Relaxed point defects in ScHf4N4 (I4/m)

Each is one defect in a periodic cell, named by the atoms that it adds and removes. Nearby atoms may have rearranged, and its site needn't be the most stable one. Unless it was free, the lattice is the bulk crystal's, which may come from another functional.

Cu in place of one Sc atom (CuHf32N32Sc7), relaxed in r2SCAN:
72
Lattice="-7.1838 7.1838 0 7.1838 0 8.9952 14.3677 14.3677 17.9904" pbc="T T T"
N -1.426 4.316 2.237
Hf -4.937 7.986 2.231
Hf 1.366 2.803 4.487
N 0.715 5.013 4.487
N -2.169 6.474 4.487
Hf -2.796 8.548 4.488
N 4.333 1.405 6.749
Sc 3.596 3.594 6.732
N 2.858 5.783 6.749
N -1.419 11.482 6.734
Hf 0.796 4.962 6.755
Hf 2.227 7.978 6.755
Hf -0.789 9.41 6.755
N 6.445 2.21 8.968
Hf 5.81 4.419 8.983
Hf 2.78 5.849 8.989
N 5.004 6.487 8.984
N 2.211 7.928 8.967
Hf 4.42 8.562 8.983
Hf 1.34 9.962 8.989
N 0.702 12.186 8.984
N 8.597 2.872 11.23
Hf 7.973 4.958 11.226
Hf 4.959 6.401 11.226
N 4.317 8.615 11.233
Hf 6.402 9.414 11.226
Sc 3.595 10.778 11.243
N 5.777 11.5 11.229
N 2.874 12.941 11.233
Hf 2.232 15.155 11.226
Hf 9.987 5.824 13.483
Sc 7.187 7.186 13.49
N 9.36 7.897 13.482
N 6.476 9.359 13.482
Hf 8.55 9.985 13.483
Hf 5.825 11.568 13.482
N 7.899 12.198 13.481
N 5.015 13.658 13.481
Hf 4.386 15.732 13.482
Hf 12.14 6.4 15.733
N 11.484 8.608 15.729
N 8.59 10.04 15.744
Sc 10.779 10.778 15.727
Hf 7.973 12.138 15.733
N 10.075 12.947 15.729
Hf 9.419 15.156 15.733
Hf 6.401 16.601 15.733
N 5.784 18.699 15.744
N 13.673 9.369 17.979
Hf 13.035 11.593 17.984
Hf 9.954 12.993 17.979
N 12.162 13.627 17.963
Sc 7.187 14.37 17.969
N 9.371 15.068 17.979
Hf 11.595 15.706 17.984
Hf 8.564 17.136 17.979
N 7.93 19.345 17.963
Cu 14.375 14.371 18.837
N 15.8 10.056 20.228
Hf 15.172 12.126 20.222
Hf 12.128 13.569 20.221
N 11.501 15.78 20.225
Hf 13.571 16.613 20.222
Sc 10.779 17.961 20.238
N 10.058 20.143 20.225
Hf 17.172 13.007 22.478
Sc 14.371 14.37 22.472
N 16.543 15.081 22.476
N 13.659 16.542 22.476
Hf 13.009 18.754 22.478
Hf 19.331 13.577 24.745
N 15.794 17.257 24.724

Cu in place of one Hf atom (CuHf31N32Sc8), relaxed in r2SCAN:
72
Lattice="-7.1838 7.1838 0 7.1838 0 8.9952 14.3677 14.3677 17.9904" pbc="T T T"
N -1.416 4.293 2.237
Hf -4.973 7.997 2.212
Hf 1.35 2.792 4.528
N 0.709 5.006 4.487
N -2.18 6.466 4.494
Sc -0.012 7.179 4.494
Hf -2.813 8.537 4.501
Sc 3.585 3.585 6.735
N 4.308 1.418 6.753
Hf 0.779 4.953 6.752
N 2.865 5.769 6.756
Hf 2.211 7.997 6.784
Hf -0.777 9.408 6.801
N -1.416 11.477 6.758
N 6.367 2.167 8.995
Hf 5.861 4.352 8.995
Hf 2.809 5.766 8.995
N 5.005 6.451 8.995
Sc 0.011 7.24 8.995
N 2.183 7.835 8.995
Hf 4.368 8.53 8.995
Cu 2.232 10.29 8.995
N 0.683 12.267 8.995
Hf 7.976 4.907 11.211
Hf 4.944 6.382 11.238
N 4.284 8.604 11.24
Hf 6.366 9.414 11.243
N 5.745 11.491 11.246
N 2.86 12.941 11.242
Hf 2.222 15.162 11.247
N 8.585 2.865 11.288
Sc 3.575 10.77 11.288
Hf 9.97 5.823 13.5
N 9.338 7.898 13.506
N 6.468 9.347 13.504
Hf 8.534 9.976 13.463
Hf 5.819 11.555 13.503
N 7.893 12.189 13.504
N 5.004 13.65 13.496
Sc 7.171 14.363 13.497
Hf 4.37 15.721 13.49
Hf 12.128 6.382 15.747
N 11.468 8.604 15.745
N 8.585 10.049 15.697
Sc 10.758 10.77 15.698
N 10.044 12.941 15.743
Hf 9.405 15.162 15.739
Hf 6.366 16.597 15.742
N 5.745 18.675 15.739
Hf 7.976 12.091 15.774
Sc 14.344 7.216 17.99
N 13.638 9.363 17.99
Hf 12.999 11.57 17.99
Hf 9.958 13.011 17.99
N 12.183 13.657 17.99
N 9.312 15.072 17.99
Hf 11.515 15.712 17.99
Hf 8.537 17.17 17.99
N 7.884 19.394 17.99
N 15.767 10.06 20.231
Hf 15.147 12.136 20.234
Hf 12.124 13.57 20.234
N 11.492 15.785 20.233
Hf 13.591 16.591 20.185
N 10.049 20.137 20.229
Sc 10.769 17.952 20.251
Hf 17.154 13.007 22.481
N 16.522 15.081 22.475
N 13.652 16.531 22.477
Hf 13.003 18.739 22.478
Hf 19.307 13.57 24.742
N 15.767 17.244 24.745

Cu in place of one N atom (CuHf32N31Sc8), relaxed in r2SCAN:
72
Lattice="-7.1838 7.1838 0 7.1838 0 8.9952 14.3677 14.3677 17.9904" pbc="T T T"
N -1.449 4.292 2.291
Hf -4.944 7.967 2.251
Hf 1.363 2.783 4.514
N -2.166 6.474 4.498
Hf -2.799 8.544 4.492
N 0.721 5.004 4.555
N 4.308 1.417 6.735
Sc 3.585 3.584 6.727
N 2.884 5.766 6.742
Hf 2.24 7.967 6.747
N -1.449 11.475 6.706
Hf 0.791 4.946 6.762
Hf -0.78 9.423 6.756
N 6.459 2.136 8.997
Hf 5.64 4.313 8.996
Hf 2.793 5.812 8.996
N 4.978 6.472 8.997
N 2.181 7.86 8.997
Hf 4.367 8.555 8.996
Hf 1.371 9.876 8.996
Cu 0.712 12.272 8.997
Hf 4.986 6.376 11.23
Hf 6.395 9.416 11.243
Sc 3.58 10.789 11.2
N 5.765 11.495 11.244
Hf 2.224 15.153 11.24
N 8.614 2.86 11.276
N 4.311 8.607 11.251
N 2.902 12.959 11.273
Hf 7.996 4.945 11.376
N 7.905 12.188 13.438
Hf 10.005 5.83 13.504
Sc 7.186 7.188 13.496
N 9.367 7.895 13.502
N 6.464 9.351 13.489
Hf 8.547 9.967 13.479
Hf 5.818 11.567 13.48
N 5.018 13.657 13.495
Hf 4.385 15.728 13.501
Hf 7.996 12.129 15.612
N 11.494 8.607 15.737
N 8.614 10.044 15.712
N 10.086 12.959 15.715
Hf 9.407 15.153 15.748
Hf 6.395 16.6 15.745
N 5.765 18.678 15.744
Hf 12.17 6.377 15.758
Sc 10.764 10.789 15.788
Sc 14.316 7.331 17.992
N 13.632 9.409 17.992
Hf 13.017 11.571 17.992
Hf 10.142 13.082 17.992
N 12.254 13.693 17.992
N 9.39 15.126 17.992
Hf 11.576 15.754 17.992
Hf 8.555 17.188 17.992
N 7.903 19.39 17.992
Sc 7.19 21.542 17.992
N 15.791 10.066 20.238
Hf 15.159 12.13 20.226
Hf 12.155 13.587 20.247
Hf 13.587 16.607 20.233
N 10.068 20.133 20.246
N 11.492 15.785 20.253
Sc 10.769 17.952 20.261
Hf 17.188 13.014 22.48
Sc 14.37 14.372 22.487
N 16.551 15.079 22.482
N 13.647 16.535 22.494
Hf 13.002 18.751 22.503
Hf 19.339 13.587 24.731
N 15.791 17.249 24.74

W in place of one Sc atom (Hf32N32Sc7W), relaxed in r2SCAN:
72
Lattice="-7.1838 7.1838 0 7.1838 0 8.9952 14.3677 14.3677 17.9904" pbc="T T T"
W 0 0 0
N -1.424 4.274 2.241
Hf -5.021 7.949 2.252
Hf 1.358 2.799 4.51
N 0.718 5.006 4.476
N -2.178 6.466 4.476
Hf -2.799 8.542 4.485
N 4.321 1.414 6.748
Sc 3.592 3.592 6.736
Hf 0.765 5.021 6.743
N 2.863 5.77 6.748
Hf 2.163 7.949 6.743
Hf -0.765 9.347 6.743
N -1.424 11.458 6.754
N 6.456 2.177 8.995
Hf 5.815 4.369 8.995
Hf 2.776 5.841 8.995
N 5.004 6.456 8.995
Sc 7.184 7.184 8.995
N 2.177 7.912 8.995
Hf 4.369 8.552 8.995
Hf 1.343 9.96 8.995
N 0.728 12.188 8.995
N 8.598 2.863 11.243
Hf 7.972 4.945 11.232
Hf 4.945 6.396 11.232
N 4.274 8.608 11.237
Hf 6.396 9.422 11.232
N 5.77 11.505 11.243
N 2.91 12.943 11.237
Hf 2.238 15.156 11.232
Sc 3.592 10.776 11.255
Sc 7.184 7.184 13.399
Hf 9.983 5.826 13.48
N 9.362 7.902 13.471
N 6.466 9.362 13.471
Hf 8.542 9.983 13.48
Hf 5.826 11.568 13.505
N 7.902 12.189 13.514
N 5.006 13.649 13.514
Hf 4.384 15.726 13.505
Sc 7.184 14.368 13.587
N 11.458 8.608 15.749
N 8.598 10.047 15.743
Sc 10.776 10.776 15.731
N 10.094 12.943 15.749
N 5.77 18.688 15.743
Hf 12.129 6.396 15.754
Hf 7.972 12.129 15.754
Hf 9.422 15.156 15.754
Hf 6.396 16.606 15.754
N 13.64 9.363 17.99
Hf 13.024 11.591 17.99
Hf 9.999 12.999 17.99
N 12.19 13.64 17.99
N 9.363 15.095 17.99
Hf 11.591 15.711 17.99
Hf 8.552 17.183 17.99
N 7.912 19.374 17.99
N 15.792 10.094 20.232
Hf 15.133 12.205 20.242
Hf 12.205 13.602 20.242
N 11.505 15.781 20.238
Hf 13.602 16.531 20.242
Sc 10.776 17.96 20.25
N 10.047 20.138 20.238
Hf 17.167 13.009 22.5
N 16.546 15.086 22.509
N 13.649 16.546 22.509
Hf 13.009 18.752 22.476
Hf 19.389 13.602 24.734
N 15.792 17.277 24.744

W in place of one Hf atom (Hf31N32Sc8W), relaxed in r2SCAN:
72
Lattice="-7.1838 7.1838 0 7.1838 0 8.9952 14.3677 14.3677 17.9904" pbc="T T T"
N -1.406 4.302 2.237
Hf -4.958 8 2.232
Hf 1.367 2.801 4.507
N 0.722 5.006 4.488
N -2.172 6.469 4.499
Hf -2.803 8.544 4.503
Sc 3.596 3.591 6.75
Hf 0.791 4.961 6.749
N 4.325 1.424 6.755
N 2.874 5.783 6.756
Hf 2.225 8.001 6.767
Hf -0.77 9.411 6.772
N -1.406 11.486 6.76
N 6.456 2.189 8.997
Hf 5.849 4.365 8.996
Hf 2.811 5.829 8.997
N 5.017 6.477 8.997
Sc 0.013 7.229 8.997
N 2.164 7.901 8.997
Hf 4.352 8.591 8.996
W 1.454 10.038 8.997
N 0.717 12.209 8.997
Hf 7.982 4.942 11.23
Hf 4.959 6.395 11.238
N 4.302 8.61 11.247
Hf 6.392 9.413 11.24
Sc 3.569 10.768 11.189
N 5.764 11.489 11.246
N 2.876 12.945 11.246
Hf 2.237 15.159 11.244
N 8.595 2.877 11.263
Hf 9.986 5.817 13.499
Sc 7.186 7.181 13.489
N 9.36 7.9 13.507
N 6.472 9.361 13.495
Hf 8.55 9.985 13.486
Hf 5.818 11.562 13.496
N 7.906 12.189 13.505
N 5.012 13.653 13.494
Sc 7.186 14.365 13.499
Hf 4.381 15.727 13.489
N 11.486 8.61 15.741
N 8.595 10.061 15.725
N 10.06 12.945 15.742
Hf 9.42 15.158 15.744
Hf 6.392 16.597 15.748
N 5.765 18.673 15.741
Hf 12.143 6.395 15.75
Sc 10.754 10.768 15.798
Hf 7.982 12.126 15.759
N 13.659 9.359 17.992
Hf 13.02 11.574 17.991
Hf 9.992 12.954 17.992
N 12.204 13.651 17.992
Sc 7.187 14.376 17.991
N 9.356 15.059 17.992
Hf 11.544 15.71 17.992
Hf 8.561 17.172 17.991
N 7.914 19.39 17.992
N 15.786 10.061 20.242
Hf 15.159 12.144 20.239
Hf 12.143 13.575 20.238
N 11.509 15.792 20.233
Hf 13.598 16.595 20.217
Sc 10.78 17.959 20.239
N 10.058 20.15 20.232
Hf 17.169 13.001 22.484
N 16.544 15.084 22.477
N 13.656 16.545 22.488
Hf 13.002 18.746 22.488
Hf 19.326 13.576 24.741
N 15.786 17.245 24.737

W in place of one N atom (Hf32N31Sc8W), relaxed in r2SCAN:
72
Lattice="-7.1838 7.1838 0 7.1838 0 8.9952 14.3677 14.3677 17.9904" pbc="T T T"
Hf -4.91 7.969 2.232
N -1.491 4.211 2.327
Hf 1.379 2.782 4.511
N -2.156 6.462 4.486
Sc 0.011 7.175 4.517
Hf -2.796 8.526 4.474
N 0.729 5.019 4.563
N 4.299 1.377 6.71
Sc 3.582 3.568 6.666
N 2.904 5.78 6.733
Hf -0.787 9.364 6.723
N -1.491 11.395 6.668
Hf 0.806 4.969 6.756
Hf 2.274 7.969 6.763
N 6.436 2.05 8.995
Hf 5.34 3.977 8.995
Hf 2.847 5.819 8.995
N 5.112 6.421 8.995
Sc 0.029 7.168 8.995
N 2.19 7.919 8.995
Hf 4.382 8.575 8.995
Hf 1.297 10.013 8.995
W 0.055 12.569 8.995
Hf 5.054 6.344 11.184
N 4.348 8.591 11.234
N 5.773 11.514 11.235
N 8.603 2.837 11.263
Hf 6.407 9.448 11.255
Sc 3.604 10.773 11.251
N 2.894 12.947 11.271
Hf 2.225 15.16 11.267
Hf 8.039 4.92 11.375
N 7.912 12.202 13.427
Hf 10.022 5.825 13.524
N 9.373 7.884 13.516
N 6.474 9.343 13.487
Hf 8.563 9.966 13.48
Hf 5.837 11.559 13.474
N 5.028 13.646 13.504
Hf 4.388 15.71 13.516
Hf 8.039 12.104 15.611
N 8.603 10.021 15.722
Sc 10.788 10.773 15.735
N 10.078 12.947 15.715
Hf 9.409 15.16 15.719
Hf 6.407 16.632 15.731
Hf 12.238 6.344 15.801
N 11.532 8.591 15.752
N 5.773 18.697 15.751
N 13.631 9.525 17.99
Hf 13.015 11.591 17.99
Hf 9.933 13.025 17.99
N 12.182 13.629 17.99
Sc 7.284 14.801 17.99
N 9.427 15.167 17.99
Hf 11.545 15.667 17.99
Hf 8.656 17.288 17.99
N 7.933 19.422 17.99
N 15.803 10.082 20.242
Hf 15.174 12.153 20.229
Hf 12.148 13.572 20.242
N 11.483 15.745 20.275
Hf 13.58 16.548 20.263
Sc 10.765 17.936 20.319
N 10.088 20.147 20.253
Hf 17.206 13.009 22.457
Sc 14.378 14.359 22.469
N 16.557 15.068 22.465
N 13.658 16.527 22.494
Hf 13.02 18.743 22.507
Hf 19.332 13.572 24.734
N 15.803 17.265 24.734

Sb in place of one Sc atom (Hf32N32SbSc7), relaxed in r2SCAN:
72
Lattice="-7.1838 7.1838 0 7.1838 0 8.9952 14.3677 14.3677 17.9904" pbc="T T T"
N -1.462 4.368 2.231
Hf -4.867 8.027 2.266
Hf 1.374 2.809 4.477
N 0.712 5.014 4.489
N -2.168 6.477 4.489
Hf -2.786 8.547 4.494
Sc 3.595 3.594 6.715
Hf 0.819 4.951 6.748
Hf 2.238 8.001 6.748
Hf -0.812 9.42 6.748
N -1.435 11.499 6.719
N 4.333 1.386 6.76
N 2.858 5.801 6.761
N 6.318 2.398 8.921
N 2.4 8.055 8.921
Hf 5.765 4.463 8.965
Hf 2.782 5.897 8.994
N 4.996 6.534 8.979
Hf 4.464 8.608 8.965
Hf 1.292 9.964 8.994
N 0.655 12.179 8.979
N 8.604 2.917 11.24
Hf 7.943 4.973 11.228
Hf 4.974 6.43 11.228
N 4.369 8.651 11.227
Hf 6.432 9.399 11.228
Sc 3.595 10.778 11.246
N 5.77 11.455 11.24
N 2.821 12.904 11.227
Hf 2.216 15.125 11.228
Hf 9.977 5.824 13.489
Sc 7.187 7.186 13.489
N 9.359 7.895 13.484
N 6.478 9.358 13.484
Hf 8.549 9.976 13.489
Hf 5.816 11.562 13.472
N 7.895 12.198 13.482
N 5.015 13.662 13.482
Hf 4.38 15.741 13.472
Hf 12.139 6.418 15.714
N 11.501 8.624 15.714
Sc 10.779 10.778 15.71
Hf 7.955 12.138 15.714
N 10.058 12.931 15.714
Hf 9.419 15.137 15.714
Hf 6.42 16.602 15.714
N 8.572 10.04 15.756
N 5.803 18.699 15.756
N 11.975 13.5 17.916
N 8.057 19.157 17.916
N 13.719 9.377 17.974
Hf 13.083 11.591 17.989
Hf 9.91 12.948 17.96
Sc 7.187 14.37 17.957
N 9.378 15.022 17.974
Hf 11.593 15.658 17.989
Hf 8.609 17.092 17.96
Sb 14.371 14.369 19.163
N 15.836 10.004 20.222
N 11.456 15.787 20.235
Sc 10.779 17.962 20.241
N 10.102 20.136 20.235
Hf 15.213 12.056 20.257
Hf 12.058 13.528 20.257
Hf 13.529 16.683 20.257
Sc 14.371 14.37 22.408
Hf 17.178 12.999 22.467
N 16.543 15.077 22.477
N 13.663 16.541 22.477
Hf 13.01 18.764 22.485
Hf 19.321 13.554 24.738
N 15.809 17.24 24.709

Sb in place of one Hf atom (Hf31N32SbSc8), relaxed in r2SCAN:
72
Lattice="-7.1838 7.1838 0 7.1838 0 8.9952 14.3677 14.3677 17.9904" pbc="T T T"
N -1.402 4.284 2.234
Hf -4.97 7.995 2.208
N 0.702 5.007 4.495
N -2.187 6.46 4.494
Sc -0.018 7.172 4.497
Hf -2.818 8.529 4.517
Hf 1.335 2.789 4.563
Sc 3.577 3.574 6.718
N 4.304 1.428 6.759
Hf 0.755 4.952 6.755
N 2.856 5.753 6.766
Hf 2.214 7.995 6.788
Hf -0.765 9.399 6.787
N -1.402 11.468 6.762
N 6.371 2.149 8.995
Hf 5.901 4.332 8.995
Hf 2.809 5.696 8.995
N 5.006 6.352 8.995
Sc 0.012 7.23 8.995
N 2.175 7.682 8.995
Hf 4.423 8.412 8.995
Sb 2.855 10.515 8.995
N 0.612 12.38 8.995
Hf 7.985 4.909 11.237
Hf 6.355 9.401 11.249
Hf 4.944 6.36 11.252
N 4.3 8.558 11.278
N 5.735 11.493 11.254
N 2.846 12.988 11.278
Hf 2.207 15.18 11.252
N 8.533 2.839 11.41
Sc 3.592 10.776 11.477
Hf 8.519 9.973 13.427
Hf 9.958 5.829 13.515
N 9.333 7.897 13.513
N 6.454 9.341 13.496
Hf 5.816 11.557 13.512
N 7.886 12.191 13.495
N 4.997 13.644 13.496
Sc 7.166 14.356 13.493
Hf 4.366 15.712 13.474
Sc 10.776 10.776 15.509
N 8.533 10.023 15.575
Hf 12.127 6.36 15.734
N 11.484 8.558 15.707
Hf 7.985 12.092 15.749
N 10.029 12.988 15.708
Hf 9.391 15.18 15.734
Hf 6.355 16.584 15.737
N 5.735 18.676 15.732
Sc 14.337 7.229 17.99
N 13.614 9.374 17.99
Hf 12.892 11.54 17.99
Hf 9.941 13.134 17.99
N 12.169 13.674 17.99
N 9.272 15.151 17.99
Hf 11.516 15.748 17.99
Hf 8.506 17.191 17.99
N 7.847 19.401 17.99
N 15.746 10.069 20.21
Hf 15.122 12.136 20.231
Hf 12.112 13.587 20.243
N 11.487 15.796 20.226
Hf 13.603 16.583 20.199
N 10.04 20.12 20.219
Sc 10.761 17.942 20.268
Hf 17.141 13.013 22.466
N 16.517 15.081 22.468
N 13.638 16.525 22.485
Hf 13 18.741 22.469
Hf 19.296 13.587 24.733
N 15.746 17.253 24.767

Sb in place of one N atom (Hf32N31SbSc8), relaxed in r2SCAN:
72
Lattice="-7.1838 7.1838 0 7.1838 0 8.9952 14.3677 14.3677 17.9904" pbc="T T T"
N -1.447 4.284 2.303
Hf -4.948 7.965 2.257
Hf 1.369 2.774 4.534
N -2.156 6.471 4.488
Sc 0.001 7.19 4.513
Hf -2.8 8.546 4.481
N 0.708 5.017 4.609
N 4.301 1.395 6.711
Sc 3.577 3.568 6.674
N 2.884 5.767 6.742
Hf 2.236 7.965 6.738
Hf -0.8 9.413 6.739
N -1.447 11.468 6.692
Hf 0.797 4.955 6.76
N 6.444 2.114 8.995
Hf 5.375 4.171 8.995
Hf 2.789 5.807 8.995
N 4.938 6.481 8.995
N 2.188 7.842 8.995
Hf 4.356 8.556 8.995
Hf 1.357 9.815 8.995
Sb 0.556 12.317 8.995
Hf 4.971 6.368 11.23
N 4.309 8.604 11.241
Sc 3.6 10.778 11.244
N 5.768 11.505 11.231
N 8.615 2.835 11.277
Hf 6.39 9.428 11.253
N 2.912 12.959 11.269
Hf 2.221 15.159 11.254
Hf 8.052 4.896 11.514
N 7.892 12.201 13.381
Hf 10.022 5.826 13.517
N 9.374 7.888 13.506
N 6.472 9.341 13.483
Hf 8.553 9.958 13.457
Hf 5.811 11.553 13.46
N 5.027 13.655 13.503
Hf 4.384 15.73 13.509
Hf 8.052 12.08 15.472
N 11.493 8.604 15.744
N 8.615 10.018 15.709
Sc 10.784 10.778 15.742
N 10.096 12.959 15.717
Hf 9.405 15.159 15.732
Hf 6.39 16.612 15.733
Hf 12.154 6.368 15.756
N 5.768 18.689 15.755
Sc 14.301 7.521 17.99
N 13.609 9.486 17.99
Hf 13.023 11.585 17.99
Hf 10.209 13.085 17.99
N 12.286 13.696 17.99
Sc 14.367 14.355 17.99
N 9.396 15.127 17.99
Hf 11.558 15.755 17.99
Hf 8.6 17.22 17.99
N 7.91 19.389 17.99
N 15.797 10.071 20.231
Hf 15.164 12.139 20.225
Hf 13.567 16.597 20.246
N 10.068 20.135 20.244
Hf 12.164 13.594 20.255
N 11.484 15.762 20.275
Sc 10.761 17.936 20.312
Hf 17.205 13.01 22.464
Sc 14.369 14.374 22.473
N 16.558 15.072 22.475
N 13.656 16.524 22.498
Hf 12.995 18.737 22.521
Hf 19.348 13.594 24.721
N 15.797 17.255 24.745

Bi in place of one Sc atom (BiHf32N32Sc7), relaxed in r2SCAN:
72
Lattice="-7.1838 7.1838 0 7.1838 0 8.9952 14.3677 14.3677 17.9904" pbc="T T T"
Hf -4.979 7.979 2.228
N -1.437 4.315 2.257
Hf 1.364 2.794 4.488
N 0.724 5.009 4.488
N -2.173 6.465 4.488
Sc 0.003 7.186 4.508
Hf -2.788 8.54 4.497
Sc 3.595 3.594 6.711
N -1.435 11.489 6.732
N 4.318 1.399 6.766
Hf 0.806 4.973 6.759
N 2.873 5.789 6.766
Hf 2.216 7.988 6.759
Hf -0.799 9.398 6.759
N 6.295 2.433 8.946
N 2.434 8.078 8.946
Hf 5.778 4.469 8.997
Hf 2.814 5.878 9.005
N 5.012 6.527 8.989
Hf 4.471 8.595 8.997
Hf 1.312 9.996 9.005
N 0.662 12.194 8.989
Hf 7.944 4.953 11.249
Hf 4.954 6.429 11.249
Hf 6.431 9.419 11.249
Hf 2.237 15.126 11.249
N 8.608 2.904 11.251
N 4.317 8.626 11.252
Sc 3.595 10.778 11.254
N 5.767 11.467 11.251
N 2.874 12.929 11.252
Hf 9.979 5.831 13.492
N 9.364 7.907 13.483
N 6.467 9.363 13.483
Hf 8.542 9.978 13.492
Hf 5.827 11.578 13.483
N 7.904 12.192 13.491
N 5.009 13.653 13.491
Hf 4.395 15.73 13.483
Hf 12.139 6.422 15.729
N 11.491 8.625 15.727
Sc 10.779 10.778 15.706
Hf 7.951 12.138 15.728
N 10.068 12.931 15.727
Hf 9.419 15.133 15.728
Hf 6.424 16.601 15.729
N 8.584 10.055 15.761
N 5.79 18.684 15.761
N 11.94 13.477 17.941
N 8.079 19.123 17.941
N 13.713 9.361 17.985
Hf 13.063 11.559 18
Hf 9.904 12.96 17.993
Sc 7.187 14.37 17.979
N 9.363 15.028 17.985
Hf 11.561 15.678 18
Hf 8.597 17.086 17.993
Bi 14.371 14.37 18.379
N 15.812 10.056 20.247
Hf 15.164 12.168 20.219
Hf 12.17 13.576 20.219
N 11.469 15.79 20.247
Hf 13.578 16.571 20.219
Sc 10.779 17.962 20.249
N 10.09 20.133 20.247
Hf 17.163 13.009 22.478
Sc 14.371 14.37 22.481
N 16.549 15.086 22.487
N 13.655 16.547 22.486
Hf 13.016 18.762 22.488
Hf 19.343 13.567 24.75
N 15.81 17.25 24.723

Bi in place of one Hf atom (BiHf31N32Sc8), relaxed in r2SCAN:
72
Lattice="-7.1838 7.1838 0 7.1838 0 8.9952 14.3677 14.3677 17.9904" pbc="T T T"
N -1.396 4.289 2.235
Hf -4.963 7.99 2.216
N 0.709 5.009 4.499
N -2.18 6.465 4.495
Sc -0.013 7.174 4.497
Hf -2.813 8.532 4.517
Hf 1.339 2.791 4.57
Sc 3.583 3.578 6.718
N 4.311 1.433 6.76
Hf 0.757 4.953 6.757
N 2.861 5.754 6.767
Hf 2.221 7.99 6.781
Hf -0.76 9.404 6.786
N -1.396 11.472 6.762
N 6.386 2.157 8.996
Hf 5.904 4.338 8.997
Hf 2.814 5.693 8.997
N 5.008 6.359 8.996
Sc 0.015 7.227 8.997
N 2.176 7.668 8.996
Hf 4.44 8.413 8.996
Bi 2.68 10.456 8.996
N 0.61 12.396 8.996
Hf 7.989 4.918 11.247
Hf 6.359 9.403 11.248
Hf 4.95 6.364 11.255
N 4.305 8.562 11.28
N 5.74 11.495 11.254
N 2.853 12.991 11.28
Hf 2.215 15.182 11.253
N 8.528 2.837 11.431
Sc 3.609 10.783 11.48
Hf 8.523 9.975 13.423
Hf 9.965 5.831 13.514
N 9.339 7.899 13.512
N 6.46 9.343 13.494
Hf 5.821 11.561 13.512
N 7.893 12.193 13.494
N 5.003 13.648 13.498
Sc 7.171 14.358 13.496
Hf 4.371 15.716 13.476
Sc 10.793 10.783 15.508
N 8.528 10.021 15.557
Hf 12.133 6.364 15.733
N 11.489 8.562 15.708
Hf 7.989 12.102 15.741
N 10.037 12.991 15.709
Hf 9.399 15.182 15.735
Hf 6.359 16.587 15.74
N 5.74 18.679 15.734
Sc 14.345 7.234 17.992
N 13.618 9.376 17.992
Hf 12.893 11.542 17.992
Hf 9.959 13.147 17.992
N 12.176 13.678 17.992
N 9.284 15.152 17.992
Hf 11.524 15.754 17.992
Hf 8.508 17.192 17.992
N 7.853 19.398 17.992
N 15.753 10.072 20.208
Hf 15.124 12.137 20.232
Hf 12.12 13.59 20.243
N 11.494 15.8 20.228
Hf 13.608 16.587 20.203
N 10.045 20.122 20.222
Sc 10.767 17.945 20.27
Hf 17.149 13.014 22.469
N 16.523 15.083 22.471
N 13.644 16.527 22.489
Hf 13.005 18.745 22.471
Hf 19.304 13.59 24.736
N 15.753 17.256 24.771

Bi in place of one N atom (BiHf32N31Sc8), relaxed in r2SCAN:
72
Lattice="-7.1838 7.1838 0 7.1838 0 8.9952 14.3677 14.3677 17.9904" pbc="T T T"
N -1.448 4.28 2.304
Hf -4.943 7.967 2.258
Hf 1.373 2.771 4.536
N -2.15 6.472 4.487
Sc 0.006 7.192 4.513
Hf -2.795 8.547 4.479
N 0.712 5.019 4.62
N 4.306 1.39 6.706
Sc 3.577 3.567 6.663
N 2.887 5.771 6.74
Hf 2.241 7.967 6.74
Hf -0.797 9.414 6.742
N -1.448 11.463 6.694
Hf 0.8 4.958 6.762
N 6.441 2.119 8.997
Hf 5.307 4.135 8.996
Hf 2.788 5.81 8.996
N 4.934 6.483 8.996
N 2.193 7.843 8.997
Hf 4.36 8.56 8.997
Hf 1.367 9.803 8.997
Bi 0.508 12.338 8.997
Hf 4.977 6.365 11.227
N 4.317 8.604 11.241
Sc 3.606 10.778 11.245
N 5.774 11.51 11.232
N 8.619 2.837 11.275
Hf 6.397 9.434 11.255
N 2.915 12.96 11.269
Hf 2.225 15.163 11.258
Hf 8.071 4.893 11.539
N 7.896 12.202 13.374
Hf 10.031 5.83 13.522
N 9.379 7.888 13.51
N 6.476 9.34 13.484
Hf 8.557 9.955 13.457
Hf 5.814 11.553 13.459
N 5.034 13.656 13.506
Hf 4.388 15.731 13.513
Hf 8.071 12.077 15.449
N 11.501 8.604 15.747
N 8.619 10.021 15.713
Sc 10.79 10.779 15.745
N 10.099 12.959 15.719
Hf 9.409 15.163 15.73
Hf 6.396 16.618 15.733
Hf 12.16 6.365 15.761
N 5.773 18.694 15.756
Sc 14.32 7.577 17.99
N 13.607 9.508 17.992
Hf 13.03 11.592 17.992
Hf 10.224 13.082 17.992
N 12.294 13.698 17.992
N 9.4 15.126 17.992
Hf 11.554 15.749 17.992
Hf 8.627 17.237 17.992
N 7.915 19.395 17.992
Sc 7.186 21.543 17.991
N 15.804 10.077 20.233
Hf 15.168 12.142 20.226
Hf 13.571 16.598 20.247
N 10.072 20.139 20.248
Hf 12.169 13.595 20.258
N 11.49 15.758 20.282
Sc 10.761 17.934 20.325
Hf 17.215 13.014 22.462
Sc 14.373 14.376 22.475
N 16.563 15.072 22.474
N 13.659 16.524 22.5
Hf 12.998 18.737 22.524
Hf 19.353 13.595 24.721
N 15.804 17.261 24.745
